Relaxed surfaces of La5SnSe4 (I4/m)

Miller indices refer to the conventional cell with roughly a = 9.8 Å, c = 6.2 Å. A slab's termination, or an adsorbate's site, needn't be the most stable one. Unless it was free, the lattice is the bulk crystal's, which may come from another functional.

A (001) slab (20 La, 16 Se and 4 Sn atoms), relaxed in r2SCAN+rVV10:
40
Lattice="9.7878 0 0 0 9.7878 0 0 0 24.9232" pbc="T T F"
Sn 4.894 4.894 7.532
Se 6.867 0.987 7.785
Se 0.987 2.921 7.785
Se 8.8 6.867 7.785
Se 2.921 8.8 7.785
La 0 0 7.914
La 3.906 1.93 7.994
La 7.858 3.906 7.994
La 1.93 5.882 7.994
La 5.882 7.858 7.994
La 4.894 4.894 10.844
Sn 0 0 10.939
Se 3.891 1.959 10.926
Se 7.829 3.891 10.926
Se 1.959 5.897 10.926
Se 5.897 7.829 10.926
La 6.796 1.002 10.955
La 1.002 2.992 10.955
La 8.786 6.796 10.955
La 2.992 8.786 10.955
Se 6.853 1.003 13.997
La 3.892 1.902 13.969
Se 1.003 2.935 13.997
La 7.886 3.892 13.969
Sn 4.894 4.894 13.984
La 1.902 5.896 13.969
Se 8.785 6.853 13.997
La 5.896 7.886 13.969
Se 2.935 8.785 13.997
La 0 0 14.079
La 6.824 0.988 16.929
La 0.988 2.964 16.929
La 8.8 6.824 16.929
La 2.964 8.8 16.929
La 4.894 4.894 17.009
Se 3.906 1.973 17.139
Se 7.815 3.906 17.139
Se 1.973 5.881 17.139
Se 5.881 7.815 17.139
Sn 0 0 17.391

A (001) slab with La10Se8 beyond the crystal's formula (40 La, 32 Se and 6 Sn atoms), relaxed in r2SCAN+rVV10:
78
Lattice="9.7878 0 0 0 19.5755 0 0 0 24.9232" pbc="T T F"
Sn 4.892 14.68 7.541
Se 6.823 1.059 7.721
Se 2.962 8.732 7.743
Se 0.998 2.967 7.761
Se 8.789 6.827 7.776
Se 6.865 10.718 7.803
Se 0.996 12.706 7.777
Se 8.787 16.658 7.763
Se 2.922 18.645 7.779
La 9.773 0.049 7.9
La 0.015 9.742 7.916
La 3.907 11.683 8.007
La 7.853 13.662 7.987
La 1.931 15.692 7.986
La 5.875 17.677 7.981
La 3.887 1.942 8.068
La 7.903 3.911 8.088
La 1.882 5.886 8.087
La 5.9 7.85 8.088
La 4.888 14.686 10.845
Sn 9.777 0.008 10.932
La 6.781 1.015 10.907
La 0.992 3.009 10.927
La 4.899 4.893 10.859
La 8.795 6.779 10.944
La 3.013 8.777 10.932
Sn 0.009 9.781 10.945
La 6.796 10.766 10.948
Se 3.896 11.75 10.943
La 1.006 12.768 10.94
Se 7.827 13.676 10.921
Se 1.951 15.687 10.927
La 8.783 16.595 10.924
Se 5.891 17.618 10.918
La 2.985 18.595 10.923
Se 3.876 1.968 10.968
Se 7.824 3.888 10.997
Se 1.969 5.902 10.989
Se 5.912 7.818 10.99
Se 6.857 1.006 13.926
Se 8.769 16.652 13.934
Se 2.925 18.567 13.934
La 3.902 1.885 13.996
Se 1.017 2.926 13.955
La 7.901 3.878 14.017
Sn 4.905 4.886 13.991
La 1.909 5.874 14
Se 8.79 6.851 14.005
La 5.898 7.875 13.999
Se 2.943 8.782 13.996
Se 6.855 10.794 14.002
La 3.888 11.701 13.983
Se 0.998 12.719 13.98
La 7.886 13.703 13.975
Sn 4.884 14.688 13.978
La 1.881 15.693 13.991
La 5.886 17.69 13.98
La 9.783 0.001 14.064
La 0.006 9.783 14.078
La 6.779 0.983 16.835
La 8.782 16.62 16.835
La 3.012 18.583 16.836
La 1.007 2.952 16.856
La 8.807 6.793 16.942
La 2.963 8.778 16.937
La 6.829 10.807 16.936
La 0.986 12.786 16.917
La 4.909 4.845 17.023
La 4.879 14.727 17.007
Se 1.972 5.824 17.145
Se 3.898 11.764 17.146
Se 7.817 13.752 17.12
Se 5.892 17.643 17.147
Se 3.896 1.927 17.162
Se 7.858 3.835 17.202
Se 5.894 7.812 17.16
Se 1.932 15.738 17.18
Sn 0.002 9.79 17.383

A (001) slab with La3Se4Sn beyond the crystal's formula (38 La, 32 Se and 8 Sn atoms), relaxed in r2SCAN+rVV10:
78
Lattice="9.7878 0 0 0 19.5755 0 0 0 24.9232" pbc="T T F"
Sn 4.934 14.681 7.557
Sn 4.854 4.89 7.673
Se 0.964 3.152 7.842
Se 8.758 6.858 7.818
Se 2.923 8.84 7.792
Se 6.86 10.729 7.782
Se 1.024 12.709 7.804
Se 8.83 16.419 7.827
Se 3.18 18.502 7.84
Se 6.613 1.072 7.853
La 9.785 9.779 7.935
La 1.977 15.76 7.924
La 6.075 17.67 7.932
La 3.718 1.908 7.962
La 7.821 3.814 7.967
La 1.904 5.964 8.026
La 5.866 7.85 8.022
La 3.92 11.721 7.994
La 7.875 13.607 7.985
Sn 0.005 0.005 10.757
La 4.919 14.672 10.833
La 6.812 0.985 10.932
Se 3.876 1.971 10.91
La 0.962 2.983 10.938
Se 7.799 3.899 10.915
La 4.872 4.899 10.944
Se 3.896 11.758 10.924
Se 7.841 13.669 10.92
Se 1.993 15.677 10.871
La 8.839 16.594 10.924
Se 5.919 17.603 10.88
La 2.983 18.586 10.911
Se 1.943 5.907 10.963
La 8.765 6.802 10.968
Se 5.881 7.817 10.955
La 2.994 8.809 10.971
Sn 9.782 9.784 10.956
La 6.784 10.773 10.953
La 1.006 12.774 10.958
Se 6.883 0.995 14.008
La 3.932 1.911 13.985
Se 1.018 2.923 14.013
La 7.87 3.909 13.992
La 1.911 5.883 14.012
Se 8.762 6.867 14.043
La 5.843 7.875 13.999
Se 6.84 10.801 14.003
La 3.888 11.695 13.965
Se 0.998 12.711 13.999
La 7.898 13.697 13.97
Sn 4.9 14.685 13.967
La 1.9 15.661 13.952
Se 8.801 16.653 13.968
La 5.917 17.667 13.955
Se 2.951 18.563 13.96
La 0.022 19.571 13.98
Se 2.901 8.793 14.053
La 9.762 9.797 14.09
Sn 4.889 4.889 14.167
La 6.806 10.862 16.938
La 0.974 12.748 16.929
La 8.816 16.62 16.901
La 2.99 18.506 16.897
La 6.861 1.08 16.957
La 1.176 2.986 16.961
La 8.607 6.8 16.991
La 2.917 8.71 17
La 4.897 14.69 16.988
Se 3.93 1.742 17.081
Se 8.068 3.822 17.07
Se 1.714 5.968 17.083
Se 5.852 8.05 17.096
Se 3.87 11.76 17.12
Se 7.821 13.74 17.142
Se 1.971 15.63 17.131
Se 5.924 17.611 17.105
Sn 0.04 0.004 17.25
Sn 9.747 9.788 17.366

A (001) slab with La2Se8 beyond the crystal's formula (32 La, 32 Se and 6 Sn atoms), relaxed in r2SCAN+rVV10:
70
Lattice="13.842 0 0 0 13.842 0 0 0 24.9232" pbc="T T F"
Sn 0 6.921 7.597
La 0 0 7.801
Se 12.645 2.815 7.846
Se 1.197 11.027 7.846
Se 2.581 1.412 7.876
La 1.532 4.151 7.862
Se 8.333 4.327 7.933
La 11.052 5.402 7.88
Se 4.107 5.711 7.9
La 6.921 6.921 7.882
Se 9.735 8.131 7.9
La 2.79 8.44 7.88
Se 5.509 9.515 7.933
La 12.31 9.691 7.862
Se 11.261 12.43 7.876
La 2.86 1.372 10.775
La 8.296 4.084 10.841
La 0 6.921 10.811
La 5.546 9.758 10.841
La 10.982 12.47 10.775
Sn 0 0 10.927
La 6.921 0 10.943
La 12.403 2.785 10.851
Se 1.382 4.122 10.883
La 4.137 5.509 10.928
Se 11.049 5.532 10.885
Se 2.793 8.31 10.885
La 9.705 8.333 10.928
Se 12.46 9.72 10.883
La 1.439 11.057 10.851
Se 9.655 1.361 11.006
Se 5.562 2.74 10.984
Sn 6.921 6.921 10.985
Se 8.28 11.102 10.984
Se 4.187 12.481 11.006
Se 2.734 1.361 13.917
Se 12.483 2.74 13.939
Sn 0 6.921 13.938
Se 1.359 11.102 13.939
Se 11.107 12.481 13.917
La 0 0 13.98
Sn 6.921 0 13.997
Se 8.303 4.122 14.04
Se 4.128 5.532 14.039
La 11.058 5.509 13.995
La 2.784 8.333 13.995
Se 9.714 8.31 14.039
Se 5.539 9.72 14.04
La 9.781 1.372 14.148
La 5.482 2.785 14.072
La 1.375 4.084 14.082
La 6.921 6.921 14.112
La 12.467 9.758 14.082
La 8.36 11.057 14.072
La 4.061 12.47 14.148
Se 9.502 1.412 17.047
Se 1.412 4.327 16.99
La 4.131 5.402 17.043
Se 11.028 5.711 17.024
La 0 6.921 17.041
Se 2.814 8.131 17.024
La 9.711 8.44 17.043
Se 12.43 9.515 16.99
Se 4.34 12.43 17.047
La 6.921 0 17.122
Se 5.724 2.815 17.077
La 8.453 4.151 17.061
La 5.389 9.691 17.061
Se 8.118 11.027 17.077
Sn 6.921 6.921 17.326

A (001) slab with La2Se10 beyond the crystal's formula (32 La, 34 Se and 6 Sn atoms), relaxed in r2SCAN+rVV10:
72
Lattice="13.842 0 0 0 13.842 0 0 0 31.112" pbc="T T F"
Se 5.443 7.386 8.785
Sn 7.105 6.897 10.744
La 4.169 5.534 10.757
La 5.377 9.633 10.784
Se 5.78 2.857 10.874
Se 8.117 11.012 10.933
La 6.917 13.825 10.857
Se 9.538 1.328 10.958
La 8.568 4.059 10.963
Se 1.486 4.37 11.004
Se 11.061 5.741 10.994
La 0.011 6.939 10.998
La 9.849 8.53 11.015
Se 4.346 12.397 10.953
Se 12.537 9.577 11.074
Se 2.733 8.212 11.159
La 4.068 12.454 13.84
La 9.792 1.365 13.881
La 5.483 2.781 13.856
La 1.385 4.086 13.891
Se 8.296 4.119 13.935
Se 4.14 5.535 13.908
La 6.916 6.938 13.903
La 8.365 11.058 13.945
Sn 6.919 0.004 13.989
La 11.041 5.526 14.043
Se 9.71 8.318 13.978
Se 5.538 9.716 13.96
La 12.464 9.755 14.011
Se 2.736 1.357 14.109
Se 12.497 2.742 14.082
Sn 0.007 6.909 14.099
La 2.778 8.346 14.066
Se 11.112 12.481 14.1
La 0.002 13.834 14.065
Se 1.368 11.101 14.167
Se 5.553 2.741 16.945
La 6.919 0.008 17.047
Se 9.651 1.361 17.012
La 4.143 5.496 17.046
Sn 6.914 6.933 17.013
Se 8.266 11.1 17.03
Se 4.185 12.485 17.003
La 8.299 4.087 17.101
Se 11.052 5.524 17.134
La 9.722 8.316 17.069
Sn 0.002 13.838 17.123
La 12.398 2.784 17.167
Se 1.383 4.125 17.152
La 0.005 6.904 17.209
Se 2.781 8.307 17.204
Se 12.467 9.723 17.177
La 5.536 9.756 17.221
La 10.971 12.477 17.231
La 2.853 1.388 17.272
La 1.438 11.06 17.256
Se 8.226 4.265 20.038
Se 4.188 5.629 19.953
La 10.914 5.312 20.097
La 6.91 6.903 20.114
Se 9.702 8.101 20.118
Se 5.435 9.472 20.108
La 12.195 9.783 20.149
Se 2.575 1.445 20.159
Se 12.646 2.83 20.179
Se 1.141 10.985 20.238
Se 11.225 12.514 20.155
La 0.004 0.017 20.255
La 1.544 4.209 20.328
Sn 13.658 6.945 20.368
La 2.752 8.308 20.355
Se 1.478 6.456 22.327
